Relaxed surfaces of Li6Mn2ON2S (Pc)

Miller indices refer to the conventional cell with roughly a = 10.0 Å, b = 10.8 Å, c = 5.1 Å, beta = 92.3°. A slab's termination, or an adsorbate's site, needn't be the most stable one. Unless it was free, the lattice is the bulk crystal's, which may come from another functional.

A (120) slab (72 Li, 24 Mn, 24 N, 12 O and 12 S atoms, net moment 4 μB), relaxed in r2SCAN with the first 58 atoms held:
144
Lattice="5.1348 0 0 -1.0276 22.6889 0 0 0 28.5693" pbc="T T F"
Li 2.293 9.34 11.642
Li 1.78 20.685 11.642
Mn 1.479 6.817 11.903
Mn 0.965 18.161 11.903
Li 1.991 3.702 12.109
Li 1.477 15.047 12.109
N 0.54 5.12 12.195
N 0.026 16.465 12.195
N 3.178 7.671 12.374
N 2.665 19.016 12.374
Li 4.559 3.456 12.561
Li 4.045 14.8 12.561
Mn 3.929 5.904 12.748
Mn 3.415 17.249 12.749
Li -0.274 8.717 12.787
Li -0.788 20.062 12.787
Li 4.134 0.19 12.868
S 0.882 1.6 12.89
Li 3.62 11.535 12.868
S 0.368 12.944 12.89
N 3.108 4.298 13.706
N 2.594 15.642 13.706
Li 1.052 10.939 13.963
Li 0.539 22.283 13.963
Mn 1.362 5.189 14.064
Mn 0.848 16.533 14.064
Li 2.317 8.189 14.187
Li 1.803 19.534 14.187
Li 2.571 2.49 14.309
Li 2.058 13.835 14.309
O 0.623 9.194 14.363
O 0.109 20.538 14.363
S 3.449 0.378 15.135
Li 0.004 2.053 15.112
S 2.936 11.723 15.135
Li -0.51 13.398 15.112
Li -0.251 7.637 15.201
Li -0.765 18.982 15.201
Mn 4.046 4.974 15.289
Mn 3.533 16.319 15.289
Li 4.329 9.812 15.459
Li 3.815 21.156 15.459
N 0.611 5.834 15.75
N 0.097 17.178 15.75
O 3.19 8.331 15.949
Li 1.761 9.587 15.872
O 2.676 19.676 15.949
Li 1.247 20.931 15.872
Li 2.293 6.748 16.405
Li 1.78 18.093 16.405
Mn 1.479 4.224 16.666
Mn 0.965 15.569 16.666
Li 1.991 1.11 16.872
Li 1.477 12.454 16.872
N 0.54 2.528 16.958
N 0.026 13.872 16.958
N 3.179 5.079 17.137
N 2.665 16.423 17.137
Li 2.21 7.514 6.973
Mn 1.191 20.611 7.216
Li 1.619 17.656 7.275
N 0.52 8.028 7.632
N 0.284 19.021 7.601
Li 4.809 6.183 7.703
S 0.871 4.2 7.882
S 0.547 15.486 7.878
Li -0.764 17.434 7.892
Li 3.854 3.339 7.972
Li 0.093 10.886 8.031
Li 3.488 14.648 8.014
Mn 3.736 19.86 8.001
N 2.635 21.422 7.996
N 3.504 9.959 8.14
Li -0.968 22.587 8.139
Mn 4.136 8.467 8.215
N 3.159 7.008 8.786
N 2.82 18.162 8.814
Li 1.423 2.195 9.088
Li 1.04 13.463 9.076
Li 2.487 5.227 9.3
Mn 1.414 7.808 9.413
Mn 1.113 18.969 9.434
Li 2.351 10.796 9.466
Li 2.097 16.432 9.519
Li 1.649 22.181 9.48
O 1.016 0.47 9.608
O 0.673 11.729 9.561
S 3.369 3.053 10.256
Li 0.046 4.597 10.304
Li -0.358 10.15 10.338
S 2.967 14.325 10.286
Li -0.436 15.961 10.319
Li -0.921 21.572 10.403
Mn 3.997 7.517 10.567
Li 4.342 12.359 10.627
Mn 3.501 18.761 10.576
Li 4.736 1.098 10.671
N 0.058 19.736 10.894
N 0.585 8.405 11.022
Li 2.184 0.881 11.097
Li 1.746 12.167 11.1
O 3.179 10.937 11.214
O 2.581 22.316 11.228
Li 4.575 0.859 17.339
Li 4.062 12.165 17.34
Mn 3.929 3.322 17.405
Mn 3.424 14.666 17.388
Li 4.849 6.106 17.635
Li 4.331 17.465 17.608
Li 3.576 8.929 17.691
S 0.376 10.333 17.72
Li 3.062 20.278 17.68
S -0.155 21.665 17.702
N 2.608 13.068 18.398
N 3.122 1.679 18.464
Mn 1.429 2.658 18.782
Li 1.029 8.322 18.846
Mn 0.915 13.945 18.803
Li 0.546 19.692 18.796
Li 1.714 16.942 18.92
Li 2.227 5.542 18.952
Li 1.606 22.571 19.059
Li 2.112 11.205 19.185
O 0.038 17.995 19.241
O 0.558 6.599 19.269
Mn 4.162 2.464 19.879
Mn 3.561 13.73 19.893
Li -0.971 21.859 19.931
S 2.888 9.06 20.037
Li 4.83 5.031 20.129
Li -0.449 10.483 20.083
Li 4.275 16.401 20.1
S 2.331 20.518 20.086
Li 4.141 7.101 20.187
Li 3.627 18.529 20.165
N 0.608 3.234 20.389
N 0.056 14.612 20.496
O 3.109 5.608 20.589
O 2.587 17.065 20.551
Li 1.831 6.927 20.692
Li 1.298 18.348 20.668
Li 2.119 4.212 21.177
Li 1.648 15.69 21.164
Mn 0.74 12.998 21.289

A (010) slab (24 Li, 8 Mn, 8 N, 4 O and 4 S atoms), relaxed in r2SCAN with the first 20 atoms held:
48
Lattice="5.1348 0 0 -0.5138 9.9645 0 0 0 24.2109" pbc="T T F"
Li 0.263 4.947 9.971
Mn 1.876 2.252 10.143
N 3.621 1.299 10.254
O 3.704 5.913 10.297
S 0.882 8.504 10.828
Mn 4.56 2.649 11.321
N 1.125 3.625 11.316
Li 2.807 4.741 11.454
Li 4.134 7.255 11.482
Li 3.085 -0.001 11.648
Li 0.518 -0.001 12.563
Li 1.566 7.255 12.729
Li 0.24 4.741 12.757
Mn 1.993 2.649 12.89
N 3.692 3.625 12.895
S 3.45 8.504 13.383
O 1.136 5.913 13.914
N 1.054 1.299 13.957
Mn 4.443 2.252 14.068
Li 2.83 4.947 14.24
Li 0.378 0.08 7.122
Li 1.781 6.958 7.215
Mn 2.062 2.598 7.537
Li -0.045 4.79 7.481
N 3.565 3.619 7.706
S 3.456 8.448 7.71
N 1.083 1.255 8.476
O 1.093 5.881 8.479
Mn 4.558 2.308 8.683
Li 2.744 4.961 8.864
Li 2.046 9.947 9.015
Li -0.319 7.004 9.083
Li 2.273 7.014 9.599
Li 4.554 9.941 9.606
Li -0.295 7.014 14.612
Li 1.986 9.941 14.605
Li 2.248 7.004 15.128
Li 4.614 9.947 15.196
Li 0.176 4.96 15.347
Mn 1.991 2.308 15.528
N 3.651 1.255 15.735
O 3.661 5.881 15.732
N 0.998 3.619 16.505
S 0.889 8.448 16.501
Mn 4.629 2.598 16.674
Li 2.523 4.79 16.73
Li 4.348 6.958 16.996
Li 2.945 0.08 17.089

A (120) slab (72 Li, 24 Mn, 24 N, 12 O and 12 S atoms, net moment 4 μB), relaxed in r2SCAN with the first 58 atoms held:
144
Lattice="5.1348 0 0 -1.0276 22.6889 0 0 0 28.3633" pbc="T T F"
Li 2.293 9.34 11.436
Li 1.78 20.685 11.436
Mn 1.479 6.817 11.697
Mn 0.965 18.161 11.697
Li 1.991 3.702 11.903
Li 1.477 15.047 11.903
N 0.54 5.12 11.989
N 0.026 16.465 11.989
N 3.178 7.671 12.168
N 2.665 19.016 12.168
Li 4.559 3.456 12.355
Li 4.045 14.8 12.355
Mn 3.929 5.904 12.542
Mn 3.415 17.249 12.543
Li -0.274 8.717 12.581
Li -0.788 20.062 12.581
Li 4.134 0.19 12.662
S 0.882 1.6 12.684
Li 3.62 11.535 12.662
S 0.368 12.944 12.684
N 3.108 4.298 13.5
N 2.594 15.642 13.5
Li 1.052 10.939 13.757
Li 0.539 22.283 13.757
Mn 1.362 5.189 13.858
Mn 0.848 16.533 13.858
Li 2.317 8.189 13.981
Li 1.803 19.534 13.981
Li 2.571 2.49 14.103
Li 2.058 13.835 14.103
O 0.623 9.194 14.157
O 0.109 20.538 14.157
S 3.449 0.378 14.929
Li 0.004 2.053 14.906
S 2.936 11.723 14.929
Li -0.51 13.398 14.906
Li -0.251 7.637 14.995
Li -0.765 18.982 14.995
Mn 4.046 4.974 15.083
Mn 3.533 16.319 15.083
Li 4.329 9.812 15.253
Li 3.815 21.156 15.253
N 0.611 5.834 15.544
N 0.097 17.178 15.544
O 3.19 8.331 15.743
Li 1.761 9.587 15.666
O 2.676 19.676 15.743
Li 1.247 20.931 15.666
Li 2.293 6.748 16.199
Li 1.78 18.093 16.199
Mn 1.479 4.224 16.46
Mn 0.965 15.569 16.46
Li 1.991 1.11 16.666
Li 1.477 12.454 16.666
N 0.54 2.528 16.752
N 0.026 13.872 16.752
N 3.179 5.079 16.931
N 2.665 16.423 16.931
Li 1.866 6.343 6.994
Li 1.353 17.686 6.994
N 0.484 7.783 7.45
N -0.029 19.124 7.448
S 0.947 4.029 7.558
S 0.433 15.372 7.558
Li 3.788 3.344 7.73
Li 3.275 14.685 7.73
Li 4.828 5.875 7.821
Mn 3.953 8.02 7.788
Li 4.314 17.218 7.819
Mn 3.44 19.364 7.788
Li -0.231 10.497 8.115
Li -0.749 21.846 8.115
N 3.159 6.564 8.557
N 2.646 17.907 8.558
Li 1.391 1.994 8.785
Li 0.878 13.337 8.785
N 3.361 9.254 8.88
N 2.847 20.599 8.879
Mn 1.597 7.884 9.136
Mn 1.083 19.229 9.135
Li 2.372 4.994 9.292
Li 1.858 16.337 9.291
O 1.027 0.277 9.367
Li 2.187 10.686 9.419
O 0.514 11.621 9.367
Li 1.672 22.03 9.419
S 3.366 2.945 10.023
S 2.852 14.289 10.023
Li -0.085 4.588 10.177
Li -0.599 15.932 10.177
Mn 3.994 7.557 10.28
Li 4.614 10.119 10.311
Mn 3.48 18.901 10.28
Li 4.1 21.464 10.31
Li 4.747 1.015 10.443
Li 4.233 12.359 10.442
N 0.618 8.379 10.738
N 0.105 19.723 10.738
Li 2.169 0.858 10.905
Li 1.655 12.202 10.905
O 3.061 11.008 11.095
O 2.547 22.353 11.095
Li 4.574 0.823 17.129
Li 4.06 12.168 17.128
Mn 3.935 3.322 17.182
Mn 3.422 14.666 17.182
Li 4.845 6.121 17.411
Li 4.332 17.466 17.411
Li 3.571 8.948 17.477
S 0.376 10.33 17.503
Li 3.057 20.293 17.477
S -0.138 21.675 17.503
N 3.121 1.718 18.191
N 2.607 13.062 18.191
Mn 1.428 2.592 18.601
Li 1.03 8.331 18.616
Mn 0.914 13.936 18.601
Li 0.516 19.675 18.616
Li 2.248 5.591 18.715
Li 1.734 16.936 18.716
O 0.572 6.593 19.039
Li 2.104 11.211 18.978
O 0.058 17.937 19.039
Li 1.59 22.556 18.979
Mn 4.081 2.37 19.685
Mn 3.567 13.715 19.685
S 2.89 9.063 19.81
S 2.376 20.407 19.81
Li 4.813 5.02 19.895
Li -0.463 10.506 19.863
Li 4.299 16.364 19.896
Li -0.977 21.849 19.864
Li 4.167 7.125 19.965
Li 3.653 18.469 19.965
N 0.579 3.23 20.305
O 3.122 5.656 20.35
N 0.065 14.574 20.305
O 2.608 17 20.35
Li 1.844 6.969 20.458
Li 1.33 18.313 20.458
Li 2.153 4.319 20.975
Li 1.639 15.664 20.975
Mn 1.237 1.609 21.088
Mn 0.722 12.953 21.088

A (110) slab (48 Li, 16 Mn, 16 N, 8 O and 8 S atoms), relaxed in r2SCAN with the first 41 atoms held:
96
Lattice="5.1348 0 0 -0.5138 14.728 0 0 0 28.034" pbc="T T F"
S 0.368 11.439 11.285
O 0.623 7.414 11.466
Li 4.045 13.302 11.574
N 0.611 3.786 11.692
Li 1.052 9.195 11.652
N 0.54 0.267 11.766
Li 4.884 5.67 11.755
Mn 1.479 1.967 12.038
Mn 3.929 0.83 12.543
Li 2.293 4.44 12.607
O 3.19 6.085 12.688
Li 4.329 7.644 12.703
N 3.178 2.623 12.76
Li 2.058 11.823 12.916
N 2.594 13.729 12.929
Li 1.761 7.298 13.021
S 2.936 9.558 13.014
Li 4.861 3.48 13.489
Li 4.625 11.15 13.535
Mn 0.848 14.456 13.556
Li 3.62 6.119 14.478
Li 2.317 2.527 14.644
Mn 3.532 13.857 14.646
Li 1.477 9.688 14.895
S 0.368 7.446 14.954
O 0.623 3.421 15.135
Li 4.045 9.309 15.243
Li 1.052 5.202 15.321
Li 4.884 1.677 15.424
N 0.026 11.002 15.434
N 0.097 14.521 15.361
Mn 0.965 12.702 15.707
Mn 3.415 11.565 16.212
Li 2.293 0.447 16.276
O 3.19 2.092 16.356
Li 4.329 3.651 16.372
N 2.665 13.358 16.429
Li 2.058 7.83 16.585
N 2.594 9.735 16.598
Li 1.761 3.305 16.69
S 2.936 5.564 16.683
Li 3.451 14.634 7.213
S 1.007 0.769 7.384
Li 2.033 3.075 7.516
Li 1.778 9.971 7.502
Mn 4.17 7.093 7.602
Li 0.956 13.033 7.661
O 0.541 11.288 7.853
N 0.627 7.919 8.001
Li 4.827 2.586 8.075
Li 4.684 9.699 8.052
Mn 1.434 6.016 8.243
N 0.691 4.225 8.325
Mn 4.1 4.861 8.812
Li 4.206 11.648 8.887
O 3.068 10.021 9.035
N 3.253 3.048 9.142
Li 2.23 8.36 9.094
Li 2.574 1.157 9.209
N 3.125 6.545 9.157
Li 1.687 11.32 9.305
S 2.894 13.622 9.259
Li 0.105 0.31 9.794
Li 4.854 7.522 9.897
Mn 1.559 3.626 9.984
Li 3.575 10.181 10.791
Mn 4.034 3.054 10.982
Li 2.282 6.47 10.994
Li 1.486 13.676 11.207
Li 4.589 7.217 17.221
Mn 0.839 10.476 17.228
Li 4.374 14.247 17.168
Li 3.593 2.104 18.189
Mn 3.56 9.886 18.263
Li 1.855 13.197 18.281
Li 1.465 5.658 18.477
S 0.383 3.416 18.673
Li 4.43 12.439 18.889
O 0.186 14.124 18.904
Li 4.029 5.367 18.983
Li 1.124 1.168 19.092
N -0.046 7.093 19.125
N 0.067 10.583 19.058
Mn 0.93 8.798 19.481
Li 1.687 11.209 19.921
O 2.818 12.684 19.929
Mn 3.353 7.652 19.981
N 2.647 9.466 19.956
Li 3.809 14.266 20.039
Li 2.152 3.875 20.307
N 2.589 5.766 20.264
Li 1.473 13.927 20.369
S 2.948 1.473 20.531
Li 3.84 10.917 20.549
Mn 0.974 6.521 20.673
Li 4.683 2.907 20.804

A (121) slab (72 Li, 24 Mn, 24 N, 12 O and 12 S atoms), relaxed in r2SCAN with the first 54 atoms held:
144
Lattice="11.4542 0 0 5.0645 14.0513 0 0 0 24.5953" pbc="T T F"
S 6.963 2.138 10.329
S 9.495 9.163 10.329
Li 2.74 2.736 10.588
Li 10.229 6.783 10.56
Li 5.273 9.761 10.588
Li 12.762 13.808 10.56
O 3.318 0.979 10.901
Mn 11.51 2.32 10.885
O 5.85 8.005 10.9
Mn 14.042 9.346 10.884
Li 6.216 6.163 11.348
Li 8.749 13.188 11.348
Li 8.666 3.505 11.399
Li 11.198 10.53 11.399
Li 1.641 0.094 11.463
Li 5.539 3.618 11.522
O 4.584 5.192 11.477
Li 4.174 7.12 11.463
Li 8.071 10.644 11.522
O 7.116 12.217 11.477
Mn 9.956 0.179 11.629
Mn 12.488 7.205 11.63
N 12.787 3.709 11.674
N 15.319 10.734 11.674
N 11.521 1.07 12.394
Mn 11.222 4.629 12.401
N 14.053 8.095 12.394
Mn 13.755 11.655 12.401
Li 4.273 1.236 12.454
Li 7.4 1.379 12.541
Li 2.908 4.809 12.453
N 10.798 6.624 12.51
Li 6.805 8.262 12.454
Li 9.932 8.404 12.541
Li 5.44 11.835 12.453
N 13.33 13.65 12.51
Li 8.963 5.76 12.611
Li 11.496 12.786 12.611
Li 1.474 2.322 13.141
N 9.532 3.877 13.14
Li 4.006 9.348 13.141
N 12.064 10.902 13.14
Li 4.95 5.105 13.37
Li 7.483 12.131 13.37
Mn 10.244 2.11 13.606
Mn 12.776 9.136 13.606
S 5.696 2.69 13.678
S 8.229 9.716 13.678
S 6.963 6.323 13.777
S 9.495 13.349 13.777
Li 7.697 3.943 14.007
Li 2.74 6.921 14.036
Li 10.229 10.968 14.007
Li 5.273 13.947 14.036
Li 5.293 5.793 7.371
Li 7.825 12.818 7.371
Mn 2.769 5.298 7.709
Mn 5.302 12.324 7.709
Li 3.867 2.871 7.887
Li 6.399 9.897 7.887
Li 5.883 2.307 8.009
O 5.36 4.107 8.028
Li 11.6 6.002 7.996
Li 7.964 6.645 7.988
Li 8.415 9.333 8.009
O 7.892 11.132 8.028
Li 14.132 13.027 7.996
Li 10.497 13.671 7.988
O 4.5 1.093 8.074
O 7.032 8.119 8.074
N 3.828 6.707 8.248
N 6.36 13.733 8.248
Mn 12.194 3.241 8.372
Mn 14.726 10.266 8.373
N 2.436 3.849 8.881
N 4.968 10.875 8.881
Mn 11.208 0.494 8.965
Li 2.793 0.788 8.951
Li 9.834 4.135 9.027
Mn 13.74 7.52 8.965
Li 5.325 7.814 8.95
Li 12.366 11.16 9.027
N 10.668 2.422 9.08
Li 6.743 4.154 9.142
N 13.2 9.448 9.08
Li 9.275 11.179 9.142
Li 8.974 1.561 9.318
Li 11.506 8.587 9.318
Li 4.302 4.988 9.596
Li 6.834 12.014 9.596
N 12.05 6.745 9.686
N 14.583 13.771 9.686
Li 4.89 0.946 9.913
Li 7.422 7.972 9.913
S 8.295 5.547 10.052
S 10.827 12.573 10.052
Mn 12.809 5.016 10.231
Mn 15.341 12.042 10.231
O 3.323 5.198 14.385
Mn 11.353 6.708 14.396
O 5.855 12.224 14.385
Mn 13.885 13.734 14.396
Li 5.985 0.529 14.769
Li 3.773 3.384 14.801
Li 1.653 4.335 14.81
Li 8.517 7.555 14.769
Li 6.306 10.409 14.801
Li 4.185 11.361 14.81
O 2.092 2.496 14.89
O 4.624 9.522 14.89
Li 3.014 0.844 15.111
N 10.397 0.861 15.086
Mn 9.89 4.329 15.146
Li 5.546 7.87 15.111
N 12.929 7.887 15.086
Mn 12.422 11.354 15.145
Li 0.641 1.678 15.778
N 11.569 5.269 15.828
Li 3.173 8.704 15.778
N 14.101 12.295 15.828
N 7.527 0.661 15.868
N 10.06 7.686 15.868
Mn 9.038 1.89 15.96
Li 6.582 2.5 16.005
N 8.327 3.625 15.975
Li 4.269 5.424 16.033
Mn 11.57 8.916 15.96
Li 9.114 9.525 16.005
N 10.859 10.651 15.975
Li 6.801 12.45 16.033
Li 13.189 6.456 16.387
Li 15.721 13.481 16.387
Li 2.557 2.659 16.735
Li 5.09 9.685 16.735
Mn 10.434 6.246 16.794
Mn 12.966 13.271 16.794
Li 6.968 4.722 16.867
Li 9.5 11.747 16.867
S 4.755 3.377 17.184
S 7.287 10.402 17.184
S 2.159 0.352 17.266
S 4.691 7.377 17.266
Li 4.121 1.335 18.102
Li 6.653 8.361 18.102
